Relaxed structures: R-3m PdCoO2(0001) on Pm-3m TaIr3(111)

4 cells of PdCoO2(0001) on 1 of TaIr3(111), with [11-20] along [10-1]; the film is strained by −2.5% and −2.5% in the plane and +1.2% along its normal. The learned potential PET-MAD placed the film on the substrate, for up to three pairs of terminations. DFT then relaxed up to 6 Å on each side of the interface, with the rest of the substrate held and the rest of the film rigid, and the same atoms of each slab alone.

The strained slab of R-3m PdCoO2(0001) alone (8 Co, 16 O and 8 Pd atoms), relaxed in r2SCAN+rVV10:
32
Lattice="5.4956 0 0 -2.7478 4.7594 0 0 0 23.04" pbc="T T F"
Pd 0.001 1.584 6.542
Pd 2.749 1.584 6.542
Pd -1.373 3.963 6.542
Pd 1.375 3.963 6.542
O -0.005 1.579 8.615
O 2.743 1.579 8.615
O -1.379 3.959 8.615
O 1.369 3.959 8.615
Co 1.368 0.786 9.601
Co 4.116 0.786 9.601
Co -0.005 3.165 9.601
Co 2.742 3.165 9.601
O 1.369 2.372 10.595
O 4.117 2.372 10.595
O -0.005 4.752 10.595
O 2.743 4.752 10.595
Pd 1.368 2.374 12.599
Pd 4.116 2.374 12.599
Pd -0.006 4.754 12.599
Pd 2.742 4.754 12.599
O 1.368 2.379 14.562
O 4.116 2.379 14.562
O -0.006 4.759 14.562
O 2.742 4.759 14.562
Co -0.007 1.586 15.579
Co 2.741 1.586 15.579
Co -1.381 3.966 15.579
Co 1.367 3.966 15.579
O 1.367 0.794 16.475
O 4.115 0.794 16.475
O -0.006 3.173 16.475
O 2.741 3.173 16.475
